Relaxed crystal structures

Y7CoI12 (R-3), relaxed in r2SCAN+U+rVV10:
{"group": "R-3", "cell": {"a": 15.363, "c": 10.668}, "sites": [["Y", "3a", 0, 0, 0], ["Y", "18f", 0.0435, 0.1577, 0.3608], ["Co", "3b", 0, 0, 0.5], ["I", "18f", 0.016, 0.5871, 0.1597], ["I", "18f", 0.0511, 0.1823, 0.8397]]}

Y6CoI10 (P-1), relaxed in r2SCAN+U+rVV10:
{"group": "P-1", "cell": {"a": 9.452, "b": 9.574, "c": 7.576, "alpha": 97.2, "beta": 105, "gamma": 107.64}, "sites": [["Co", "1a", 0, 0, 0], ["Y", "2i", 0.1266, 0.1672, 0.3546], ["Y", "2i", 0.7231, 0.9181, 0.0302], ["Y", "2i", 0.0401, 0.7554, 0.1141], ["I", "2i", 0.8085, 0.0932, 0.4513], ["I", "2i", 0.4608, 0.2769, 0.3597], ["I", "2i", 0.0918, 0.4678, 0.2702], ["I", "2i", 0.7319, 0.6435, 0.2106], ["I", "2i", 0.6256, 0.1833, 0.9127]]}

RbFeI4 (P-1), relaxed in r2SCAN+U+rVV10:
{"group": "P-1", "cell": {"a": 6.937, "b": 7.701, "c": 10.672, "alpha": 109.23, "beta": 107.2, "gamma": 91.94}, "sites": [["Rb", "2i", 0.2067, 0.3879, 0.2521], ["Fe", "2i", 0.3267, 0.1801, 0.7469], ["I", "2i", 0.0552, 0.0812, 0.8476], ["I", "2i", 0.2212, 0.4153, 0.6169], ["I", "2i", 0.3314, 0.6571, 0.0435], ["I", "2i", 0.3885, 0.8777, 0.5697]]}

LaY4CoI8 (P4/m), relaxed in r2SCAN+U+rVV10:
{"group": "P4/m", "cell": {"a": 9.498, "c": 6.108}, "sites": [["Co", "1a", 0, 0, 0], ["La", "1b", 0, 0, 0.5], ["Y", "4j", 0.2632, 0.9104, 0], ["I", "4j", 0.4102, 0.2001, 0], ["I", "4k", 0.3195, 0.8772, 0.5]]}

Lu6CoI12 (R-3), relaxed in r2SCAN+U+rVV10:
{"group": "R-3", "cell": {"a": 15.086, "c": 10.262}, "sites": [["Lu", "18f", 0.0453, 0.158, 0.3489], ["Co", "3b", 0, 0, 0.5], ["I", "18f", 0.0199, 0.5851, 0.164], ["I", "18f", 0.0523, 0.1815, 0.8315]]}

NaY6CoI12 (R-3), relaxed in r2SCAN+U+rVV10:
{"group": "R-3", "cell": {"a": 15.387, "c": 10.622}, "sites": [["Na", "3a", 0, 0, 0], ["Y", "18f", 0.0448, 0.1599, 0.3545], ["Co", "3b", 0, 0, 0.5], ["I", "18f", 0.0173, 0.5846, 0.1637], ["I", "18f", 0.0521, 0.1843, 0.8272]]}

Y6CoI11 (P-1), relaxed in r2SCAN+U+rVV10:
{"group": "P-1", "cell": {"a": 8.705, "b": 9.702, "c": 9.447, "alpha": 108.36, "beta": 76.36, "gamma": 117.01}, "sites": [["Co", "1a", 0, 0, 0], ["Y", "2i", 0.104, 0.7715, -0.004], ["Y", "2i", 0.3201, 0.2204, 0.0002], ["Y", "2i", 0.961, 0.0777, 0.2987], ["I", "1d", 0.5, 0, 0], ["I", "2i", 0.2592, 0.519, -0.0004], ["I", "2i", 0.0834, 0.8344, 0.3383], ["I", "2i", 0.832, 0.3342, 0.3363], ["I", "2i", 0.3312, 0.3324, 0.3338], ["I", "2i", 0.586, 0.8323, 0.3334]]}

CoSc7I12 (R-3), relaxed in r2SCAN+U+rVV10:
{"group": "R-3", "cell": {"a": 14.808, "c": 10.216}, "sites": [["Sc", "3a", 0, 0, 0], ["Sc", "18f", 0.0426, 0.1514, 0.3673], ["Co", "3b", 0, 0, 0.5], ["I", "18f", 0.0214, 0.5876, 0.1609], ["I", "18f", 0.0513, 0.1779, 0.8358]]}

LaCoSc4I8 (P4/m), relaxed in r2SCAN+U+rVV10:
{"group": "P4/m", "cell": {"a": 9.239, "c": 5.814}, "sites": [["Co", "1a", 0, 0, 0], ["La", "1b", 0, 0, 0.5], ["Sc", "4j", 0.2587, 0.9123, 0], ["I", "4j", 0.4021, 0.1944, 0], ["I", "4k", 0.3236, 0.8728, 0.5]]}

CaY5CoI10 (P1), relaxed in r2SCAN+U+rVV10:
{"group": "P1", "cell": {"a": 9.503, "b": 9.635, "c": 7.567, "alpha": 97.04, "beta": 105.24, "gamma": 107.81}, "sites": [["Co", "1a", 0, 0, 0], ["Y", "1a", 0.1253, 0.1533, 0.3495], ["Y", "1a", 0.8773, 0.8295, 0.6572], ["Y", "1a", 0.7193, 0.9071, 0.0319], ["Y", "1a", 0.2822, 0.0757, 0.9756], ["Ca", "1a", 0.0412, 0.7333, 0.1229], ["Y", "1a", 0.9616, 0.246, 0.885], ["I", "1a", 0.812, 0.085, 0.4557], ["I", "1a", 0.1915, 0.9022, 0.5569], ["I", "1a", 0.4611, 0.2673, 0.3655], ["I", "1a", 0.5416, 0.7166, 0.6428], ["I", "1a", 0.0951, 0.4528, 0.276], ["I", "1a", 0.9092, 0.5248, 0.7234], ["I", "1a", 0.73, 0.64, 0.2218], ["I", "1a", 0.2696, 0.3466, 0.791], ["I", "1a", 0.6304, 0.1765, 0.918], ["I", "1a", 0.3797, 0.8133, 0.0887]]}

CsY5CoI8 (P2/m), relaxed in r2SCAN:
{"group": "P2/m", "cell": {"a": 9.544, "b": 6.053, "c": 9.663, "beta": 90.16}, "sites": [["Cs", "1a", 0, 0, 0], ["Y", "1g", 0.5, 0, 0.5], ["Y", "2n", 0.2566, 0.5, 0.4182], ["Y", "2n", 0.4136, 0.5, 0.7563], ["Co", "1h", 0.5, 0.5, 0.5], ["I", "2m", 0.189, 0, 0.3878], ["I", "2m", 0.3852, 0, 0.8131], ["I", "2n", 0.0864, 0.5, 0.7014], ["I", "2n", 0.2949, 0.5, 0.089]]}
